Relaxed structures from a DFT study of Ta on Al's site at the antiphase boundary on (111) in Al3Sc (Pm-3m); with a shift of 1/2[1-10]

They can include metastable forms, forms that only their symmetry keeps from distorting, and reference structures, such as a clean host or a free molecule. Many lattices were held, and may come from another functional. Learned potentials proposed many of the starting structures, and made any amorphous part.

A periodic cell with the fault and a point defect at one site (89 Al, 30 Sc and 1 Ta atoms), relaxed in r2SCAN:
120
Lattice="8.668 -5.0045 0 0 10.0089 0 -1.3233 -0.764 23.8089" pbc="T T T"
Sc 5.725 -3.375 1.201
Al 1.391 -0.871 1.206
Al 4.281 -0.872 1.207
Al 7.17 -0.874 1.203
Al -0.054 1.63 1.205
Sc 2.835 1.631 1.204
Al 5.725 1.629 1.205
Al 1.391 4.133 1.204
Al 4.28 4.134 1.204
Al 7.17 4.133 1.205
Sc -0.054 6.636 1.198
Al 2.834 6.636 1.207
Al 7.166 -4.202 3.572
Sc 2.841 -1.7 3.564
Al 5.728 -1.706 3.568
Al 1.394 0.802 3.572
Al 4.281 0.801 3.572
Al 7.177 0.802 3.566
Sc -0.052 3.303 3.554
Al 2.837 3.305 3.573
Sc 5.727 3.299 3.558
Al 1.389 5.81 3.57
Al 4.287 5.808 3.572
Al -0.053 8.304 3.571
Al 4.29 -2.521 5.934
Al 7.18 -2.53 5.929
Sc -0.052 -0.033 5.942
Al 2.848 -0.034 5.944
Sc 5.736 -0.034 5.93
Al 1.393 2.48 5.922
Al 4.302 2.478 5.94
Al 7.17 2.47 5.927
Al -0.046 4.976 5.926
Sc 2.843 4.988 5.942
Al 5.73 4.979 5.924
Al 1.402 7.485 5.931
Sc 5.735 -3.367 8.313
Al 1.385 -0.85 8.301
Al 7.165 -0.85 8.295
Al -0.059 1.636 8.31
Al 5.706 1.617 8.344
Sc 2.812 1.673 8.288
Al 7.182 4.14 8.286
Al 1.411 4.178 8.303
Al 4.269 4.167 8.291
Sc -0.039 6.652 8.297
Al 2.846 6.669 8.302
Al 4.325 -0.798 8.376
Sc 2.842 -1.682 10.615
Sc -0.044 3.336 10.563
Sc 5.755 3.366 10.578
Al 1.428 0.824 10.719
Al 7.103 0.809 10.67
Al 4.301 5.853 10.749
Al 7.202 -4.164 10.766
Al 5.729 -1.606 10.764
Ta 4.272 0.881 10.781
Al 2.869 3.333 10.756
Al 1.388 5.827 10.771
Al -0.042 8.328 10.773
Al 5.756 0 13.041
Al 4.369 -2.477 13.095
Al 0.054 0.004 13.13
Al 2.921 0.003 13.067
Al 1.473 2.534 13.061
Al 7.233 2.517 13.071
Al -0.019 5.03 13.072
Al 2.893 5.035 13.086
Al 5.818 5.035 13.086
Sc 7.273 -2.503 13.278
Sc 4.351 2.539 13.274
Sc 1.453 7.507 13.295
Al 7.27 -0.811 15.548
Al 5.833 1.67 15.536
Sc 1.49 4.19 15.521
Sc 7.277 4.187 15.541
Al 5.819 -3.331 15.559
Al 1.499 -0.806 15.557
Sc 4.385 -0.831 15.57
Al 0.061 1.681 15.557
Al 2.928 1.666 15.552
Al 4.387 4.198 15.564
Al 0.032 6.68 15.563
Al 2.949 6.683 15.554
Al 7.279 -4.145 17.922
Al 2.934 -1.655 17.923
Al 5.837 -1.651 17.932
Sc 1.503 0.853 17.917
Al 4.389 0.859 17.922
Sc 7.274 0.853 17.91
Al 0.049 3.352 17.915
Al 2.942 3.359 17.92
Al 5.824 3.352 17.916
Al 1.496 5.86 17.921
Sc 4.389 5.861 17.915
Al 0.053 8.36 17.925
Al 4.395 -2.477 20.287
Sc 7.286 -2.477 20.3
Al 0.057 0.024 20.286
Al 2.955 0.024 20.284
Al 5.836 0.023 20.285
Al 1.505 2.533 20.281
Sc 4.394 2.528 20.294
Al 7.283 2.53 20.282
Al 0.065 5.029 20.278
Al 2.945 5.027 20.283
Al 5.844 5.026 20.28
Sc 1.503 7.533 20.3
Al 5.843 -3.307 22.65
Al 1.509 -0.804 22.65
Al 7.287 -0.807 22.648
Al 0.063 1.698 22.649
Al 2.954 1.697 22.649
Al 5.841 1.697 22.649
Al 4.397 4.199 22.648
Al 0.064 6.702 22.65
Sc 4.397 -0.806 22.654
Sc 1.507 4.2 22.65
Sc 7.287 4.199 22.651
Al 2.953 6.702 22.65

A periodic cell with the fault and a point defect at one site (89 Al, 30 Sc and 1 Ta atoms), relaxed in r2SCAN:
120
Lattice="8.668 -5.0045 0 0 10.0089 0 -1.3233 -0.764 23.8089" pbc="T T T"
Sc 5.715 -3.374 1.2
Al 1.381 -0.87 1.206
Al 4.271 -0.87 1.204
Al 7.162 -0.873 1.204
Al -0.063 1.631 1.206
Sc 2.828 1.633 1.204
Al 5.716 1.631 1.203
Al 1.382 4.134 1.204
Al 4.271 4.134 1.203
Al 7.161 4.134 1.205
Sc -0.064 6.636 1.2
Al 2.825 6.639 1.204
Al 7.157 -4.208 3.574
Sc 2.824 -1.701 3.564
Al 5.717 -1.713 3.576
Al 1.381 0.797 3.576
Al 4.269 0.796 3.577
Al 7.165 0.798 3.571
Sc -0.061 3.296 3.564
Al 2.824 3.299 3.577
Sc 5.713 3.298 3.56
Al 1.375 5.808 3.576
Al 4.274 5.806 3.571
Al -0.066 8.303 3.574
Al 4.276 -2.54 5.928
Al 7.173 -2.54 5.94
Sc 5.721 -0.043 5.943
Al 4.277 2.469 5.947
Al 7.164 2.468 5.934
Al -0.062 4.973 5.928
Sc 2.824 4.976 5.943
Al 5.719 4.97 5.934
Al 1.386 7.482 5.94
Sc -0.061 -0.035 5.955
Al 2.824 -0.042 5.956
Al 1.375 2.467 5.956
Sc 5.715 -3.377 8.309
Al 4.299 -0.869 8.295
Al 7.163 -0.883 8.292
Sc 2.841 1.64 8.323
Al 5.721 1.619 8.308
Al 4.262 4.145 8.308
Al 7.179 4.145 8.309
Al 1.397 4.158 8.295
Sc -0.067 6.638 8.309
Al 2.817 6.645 8.292
Al 1.356 -0.82 8.407
Al -0.032 1.584 8.407
Sc 2.884 -1.735 10.592
Sc 5.743 3.316 10.572
Sc -0.06 3.365 10.592
Al 4.287 0.787 10.742
Al 7.173 0.837 10.717
Al 2.825 3.319 10.742
Al 4.312 5.793 10.717
Al 7.266 -4.205 10.769
Al 5.753 -1.7 10.767
Al 1.404 5.832 10.767
Al -0.009 8.395 10.769
Ta 1.449 0.837 10.965
Al 4.391 -2.513 13.078
Al 0.036 0.021 13.15
Al 2.951 -0.024 13.106
Al 5.833 0.012 13.079
Al 7.251 2.524 13.059
Al 1.455 2.568 13.106
Al 2.927 5.046 13.079
Al 5.811 5.018 13.059
Al 0.019 5.059 13.078
Sc 4.322 2.495 13.217
Sc 7.286 -2.499 13.27
Sc 1.479 7.559 13.27
Al 5.819 -3.313 15.541
Sc 4.395 -0.801 15.516
Al 7.28 -0.79 15.541
Al 5.843 1.705 15.522
Sc 1.504 4.206 15.516
Al 4.398 4.208 15.522
Sc 7.29 4.209 15.517
Al 0.04 6.696 15.541
Al 2.955 6.699 15.541
Al 1.509 -0.792 15.56
Al 0.069 1.702 15.56
Al 2.938 1.696 15.56
Al 7.282 -4.137 17.91
Al 2.944 -1.639 17.909
Al 5.838 -1.635 17.907
Sc 1.506 0.87 17.924
Al 4.394 0.869 17.908
Sc 7.282 0.869 17.901
Al 0.053 3.369 17.909
Al 2.949 3.371 17.908
Al 5.83 3.366 17.894
Al 1.503 5.873 17.907
Sc 4.394 5.872 17.901
Al 0.058 8.375 17.91
Al 4.395 -2.465 20.271
Sc 7.285 -2.468 20.287
Al 0.056 0.032 20.28
Al 2.954 0.034 20.276
Al 5.838 0.034 20.274
Al 1.506 2.542 20.276
Sc 4.395 2.537 20.284
Al 7.283 2.54 20.273
Al 0.063 5.039 20.271
Al 2.948 5.039 20.274
Al 5.841 5.037 20.273
Sc 1.505 7.543 20.287
Al 5.838 -3.303 22.644
Al 1.504 -0.801 22.647
Sc 4.395 -0.801 22.644
Al 7.284 -0.802 22.645
Al 0.058 1.703 22.647
Al 2.949 1.703 22.645
Al 5.837 1.701 22.644
Sc 1.504 4.207 22.644
Al 4.392 4.204 22.644
Sc 7.281 4.204 22.647
Al 0.059 6.707 22.644
Al 2.948 6.709 22.645

A periodic cell with the fault and a point defect at one site (89 Al, 30 Sc and 1 Ta atoms, net moment 0.3 μB), relaxed in r2SCAN:
120
Lattice="8.668 -5.0045 0 0 10.0089 0 -1.3233 -0.764 23.8089" pbc="T T T"
Sc 5.722 -3.377 1.2
Al 1.387 -0.872 1.2
Al 4.278 -0.873 1.203
Al 7.165 -0.872 1.2
Al -0.057 1.629 1.201
Sc 2.834 1.629 1.202
Al 5.723 1.63 1.199
Al 1.385 4.131 1.202
Al 4.279 4.131 1.199
Al 7.168 4.132 1.2
Sc -0.059 6.635 1.195
Al 2.831 6.638 1.202
Sc 5.724 3.297 3.55
Al 7.156 -4.21 3.575
Sc 2.833 -1.701 3.556
Al 5.72 -1.706 3.563
Al 1.389 0.797 3.561
Al 4.273 0.808 3.578
Al 7.166 0.798 3.565
Sc -0.06 3.292 3.556
Al 2.838 3.292 3.569
Al 1.374 5.809 3.555
Al 4.285 5.801 3.566
Al -0.058 8.301 3.568
Al 4.27 -2.532 5.928
Al 7.166 -2.541 5.921
Sc -0.048 -0.029 5.932
Al 2.837 -0.019 5.921
Sc 5.723 -0.041 5.937
Al 1.389 2.475 5.927
Al 7.156 2.476 5.931
Al -0.07 4.97 5.935
Sc 2.795 4.995 5.896
Al 1.385 7.49 5.939
Al 4.3 2.524 5.999
Al 5.691 4.94 5.993
Sc 5.743 -3.306 8.315
Al 1.356 -0.87 8.3
Al 4.287 -0.84 8.299
Al 7.163 -0.837 8.294
Al -0.065 1.633 8.299
Sc 2.799 1.608 8.323
Al 5.685 1.711 8.284
Al 7.098 4.143 8.278
Al 1.431 4.155 8.303
Ta 4.245 4.183 8.341
Sc -0.067 6.648 8.306
Al 2.837 6.616 8.305
Sc 2.841 -1.659 10.575
Sc -0.056 3.319 10.573
Sc 5.746 3.301 10.632
Al 7.162 0.799 10.71
Al 2.883 3.335 10.727
Al 4.268 5.807 10.669
Al 7.198 -4.194 10.79
Al 5.724 -1.691 10.788
Al 1.399 0.827 10.75
Al 4.295 0.824 10.795
Al 1.394 5.826 10.76
Al -0.039 8.33 10.762
Al 4.369 -2.481 13.076
Al 0.05 0.016 13.127
Al 2.927 0.006 13.094
Al 5.826 0.007 13.133
Al 1.491 2.539 13.069
Al 7.265 2.507 13.096
Al 0.033 5.021 13.077
Al 2.938 5.009 13.098
Al 5.802 5.025 13.085
Sc 7.27 -2.488 13.278
Sc 4.38 2.506 13.301
Sc 1.484 7.52 13.269
Al 1.506 -0.802 15.549
Al 7.288 -0.796 15.548
Al 0.07 1.693 15.55
Sc 1.511 4.198 15.536
Sc 7.28 4.2 15.544
Al 2.96 6.7 15.546
Al 5.824 -3.313 15.554
Sc 4.393 -0.803 15.556
Al 2.937 1.684 15.563
Al 5.848 1.691 15.56
Al 4.396 4.209 15.556
Al 0.048 6.692 15.551
Al 7.284 -4.139 17.921
Al 2.941 -1.645 17.92
Al 5.843 -1.637 17.926
Sc 1.506 0.863 17.913
Al 4.397 0.864 17.928
Sc 7.287 0.865 17.911
Al 0.054 3.362 17.915
Al 2.954 3.367 17.924
Al 5.832 3.362 17.921
Al 1.507 5.871 17.921
Sc 4.397 5.871 17.909
Al 0.064 8.369 17.922
Al 4.398 -2.467 20.28
Sc 7.289 -2.471 20.295
Al 0.061 0.029 20.284
Al 2.958 0.029 20.279
Al 5.841 0.03 20.282
Al 1.51 2.538 20.279
Sc 4.398 2.534 20.297
Al 7.288 2.537 20.279
Al 0.069 5.035 20.278
Al 2.952 5.034 20.282
Al 5.847 5.033 20.279
Sc 1.509 7.538 20.296
Al 5.844 -3.305 22.647
Al 1.508 -0.804 22.649
Sc 4.398 -0.803 22.646
Al 7.288 -0.804 22.646
Al 0.062 1.7 22.647
Al 2.954 1.699 22.648
Al 5.842 1.7 22.647
Sc 1.507 4.202 22.648
Al 4.398 4.2 22.647
Sc 7.287 4.202 22.645
Al 0.064 6.704 22.644
Al 2.953 6.705 22.646

A periodic cell with the fault and a point defect at one site (89 Al, 30 Sc and 1 Ta atoms), relaxed in r2SCAN:
120
Lattice="8.668 -5.0045 0 0 10.0089 0 -1.3233 -0.764 23.8089" pbc="T T T"
Sc 5.747 -3.319 1.202
Al 4.273 -0.869 1.205
Al 7.174 -0.85 1.205
Al -0.061 1.634 1.204
Sc 2.799 1.581 1.202
Al 5.691 1.701 1.186
Al 1.45 4.144 1.224
Ta 4.271 4.137 1.203
Al 7.092 4.126 1.185
Sc -0.061 6.638 1.202
Al 2.854 6.574 1.222
Al 1.373 9.121 1.204
Al 2.843 3.337 3.518
Al 4.25 5.771 3.516
Al 7.146 -4.201 3.578
Sc 2.814 -1.688 3.566
Al 5.699 -1.714 3.59
Al 1.382 0.818 3.587
Al 4.261 0.807 3.577
Al 7.16 0.797 3.565
Sc -0.085 3.303 3.566
Sc 5.743 3.286 3.608
Al 1.379 5.804 3.574
Al -0.061 8.306 3.568
Al 4.263 -2.539 5.927
Al 7.163 -2.523 5.946
Sc -0.071 -0.024 5.948
Al 2.817 -0.034 5.942
Sc 5.701 -0.033 5.947
Al 1.38 2.479 5.927
Al 4.257 2.482 5.941
Al 7.159 2.468 5.948
Al -0.074 4.975 5.935
Al 5.699 4.986 5.936
Al 1.382 7.486 5.94
Sc 2.811 4.981 5.961
Sc 5.708 -3.365 8.313
Al 1.372 -0.863 8.307
Al 4.278 -0.855 8.303
Al 7.148 -0.863 8.307
Al -0.071 1.634 8.305
Sc 2.819 1.641 8.311
Al 5.707 1.627 8.307
Al 4.254 4.144 8.311
Al 1.387 4.152 8.306
Al 7.174 4.152 8.303
Sc -0.069 6.645 8.32
Al 2.815 6.636 8.312
Sc 2.845 -1.69 10.583
Sc -0.046 3.315 10.582
Sc 5.734 3.316 10.576
Al 1.389 0.808 10.725
Al 7.167 0.807 10.728
Al 4.279 5.814 10.726
Al 7.18 -4.188 10.776
Al 5.738 -1.69 10.774
Al 4.29 0.817 10.775
Al 2.849 3.316 10.776
Al 1.399 5.823 10.775
Al -0.041 8.321 10.778
Al 4.371 -2.481 13.077
Al 0.049 0.027 13.127
Al 2.929 0.02 13.078
Al 5.829 0.026 13.126
Al 1.483 2.524 13.076
Al 7.26 2.527 13.078
Al 0.039 5.023 13.079
Al 2.941 5.034 13.126
Al 5.817 5.024 13.079
Sc 7.264 -2.481 13.276
Sc 4.375 2.524 13.274
Sc 1.484 7.53 13.277
Al 1.512 -0.795 15.549
Sc 4.399 -0.803 15.536
Al 7.29 -0.796 15.547
Al 0.073 1.697 15.547
Al 5.852 1.698 15.546
Sc 1.509 4.202 15.54
Al 4.401 4.211 15.546
Sc 7.29 4.203 15.538
Al 2.962 6.701 15.546
Al 5.829 -3.314 15.552
Al 2.94 1.691 15.551
Al 0.051 6.695 15.55
Al 7.293 -4.14 17.918
Al 2.951 -1.643 17.914
Al 5.848 -1.638 17.917
Sc 1.517 0.864 17.906
Al 4.405 0.863 17.914
Sc 7.292 0.864 17.899
Al 0.057 3.359 17.913
Al 2.962 3.365 17.914
Al 5.842 3.36 17.91
Al 1.514 5.872 17.918
Sc 4.405 5.868 17.905
Al 0.069 8.372 17.918
Al 4.41 -2.468 20.268
Sc 7.297 -2.477 20.292
Al 0.07 0.026 20.27
Al 2.965 0.035 20.282
Al 5.849 0.025 20.277
Al 1.526 2.526 20.273
Sc 4.414 2.528 20.279
Al 7.298 2.536 20.274
Al 0.069 5.037 20.258
Al 2.972 5.03 20.276
Al 5.849 5.03 20.28
Sc 1.523 7.539 20.292
Al 5.843 -3.32 22.631
Al 1.523 -0.793 22.631
Sc 4.407 -0.818 22.641
Al 0.072 1.7 22.646
Al 5.839 1.705 22.647
Sc 1.478 4.22 22.596
Sc 7.307 4.203 22.639
Al 2.957 6.699 22.645
Al 7.281 -0.806 22.655
Al 2.978 1.738 22.705
Al 4.379 4.163 22.703
Al 0.065 6.712 22.653

A periodic cell with the fault and a point defect at one site (89 Al, 30 Sc and 1 Ta atoms), relaxed in r2SCAN:
120
Lattice="8.668 -5.0045 0 0 10.0089 0 -1.3233 -0.764 23.8089" pbc="T T T"
Al 8.582 -3.434 1.223
Sc 5.689 -3.32 1.202
Al 4.262 -0.851 1.205
Al 7.164 -0.869 1.204
Sc 2.829 1.634 1.203
Al 5.744 1.698 1.183
Al 1.394 4.117 1.205
Al 4.342 4.126 1.183
Ta 7.166 4.137 1.204
Sc -0.031 6.587 1.202
Al 2.829 6.638 1.204
Al 1.317 9.149 1.223
Al 7.188 -4.239 3.518
Al -0.077 8.344 3.518
Sc 2.85 -1.703 3.564
Al 5.736 -1.715 3.591
Al 1.386 0.8 3.57
Al 4.274 0.795 3.567
Al 7.174 0.811 3.574
Sc -0.05 3.319 3.564
Al 2.825 3.304 3.567
Sc 5.692 3.286 3.604
Al 1.383 5.825 3.591
Al 4.29 5.807 3.574
Al 4.284 -2.527 5.941
Al 7.183 -2.532 5.93
Al 2.844 -0.03 5.934
Sc 5.733 -0.031 5.947
Al 1.396 2.478 5.934
Al 7.187 2.477 5.934
Al -0.046 4.974 5.941
Sc 2.839 4.981 5.947
Al 5.739 4.986 5.934
Al 1.399 7.487 5.93
Sc -0.041 -0.023 5.958
Al 4.287 2.475 5.954
Sc 5.733 -3.365 8.312
Al 1.39 -0.858 8.309
Al 4.298 -0.856 8.305
Al 7.168 -0.86 8.305
Al -0.047 1.633 8.309
Sc 2.84 1.64 8.317
Al 5.728 1.628 8.307
Al 4.274 4.146 8.307
Al 1.408 4.15 8.305
Al 7.19 4.151 8.31
Sc -0.047 6.647 8.312
Al 2.839 6.638 8.305
Sc 2.852 -1.69 10.582
Sc -0.037 3.315 10.582
Sc 5.742 3.315 10.577
Al 1.401 0.809 10.721
Al 7.179 0.81 10.727
Al 4.291 5.812 10.727
Al 7.192 -4.189 10.777
Al 5.746 -1.69 10.775
Al 4.301 0.817 10.778
Al 2.858 3.317 10.778
Al 1.409 5.821 10.775
Al -0.032 8.322 10.777
Al 4.372 -2.482 13.077
Al 0.046 0.027 13.124
Al 2.927 0.02 13.076
Al 5.827 0.029 13.128
Al 1.481 2.525 13.076
Al 7.26 2.525 13.077
Al 0.037 5.027 13.077
Al 2.938 5.032 13.128
Al 5.816 5.025 13.077
Sc 7.264 -2.478 13.278
Sc 4.374 2.525 13.28
Sc 1.486 7.529 13.278
Al 1.5 -0.797 15.548
Sc 4.389 -0.805 15.535
Al 0.06 1.698 15.548
Al 2.927 1.69 15.55
Al 5.84 1.697 15.549
Sc 1.498 4.203 15.535
Al 4.389 4.209 15.549
Sc 7.276 4.201 15.542
Al 5.819 -3.316 15.551
Al 7.28 -0.795 15.55
Al 0.038 6.698 15.551
Al 2.951 6.702 15.55
Al 7.274 -4.137 17.918
Al 2.933 -1.644 17.913
Al 5.83 -1.64 17.919
Sc 1.497 0.864 17.9
Al 4.382 0.862 17.914
Sc 7.273 0.863 17.906
Al 0.042 3.362 17.913
Al 2.938 3.364 17.914
Al 5.819 3.359 17.909
Al 1.495 5.869 17.919
Sc 4.384 5.867 17.906
Al 0.054 8.368 17.918
Al 4.383 -2.469 20.269
Sc 7.271 -2.471 20.292
Al 0.056 0.032 20.262
Al 2.942 0.025 20.274
Al 5.827 0.034 20.285
Al 1.493 2.535 20.274
Sc 4.375 2.526 20.28
Al 7.265 2.526 20.274
Al 0.054 5.03 20.269
Al 2.943 5.029 20.285
Al 5.82 5.029 20.274
Sc 1.496 7.532 20.292
Al 5.831 -3.312 22.645
Sc 4.381 -0.819 22.642
Al 7.265 -0.795 22.631
Al 2.949 1.703 22.648
Sc 1.481 4.204 22.642
Sc 7.309 4.22 22.598
Al 0.047 6.706 22.645
Al 2.945 6.689 22.631
Al 1.507 -0.805 22.654
Al 0.056 1.707 22.654
Al 5.808 1.739 22.703
Al 4.41 4.16 22.703
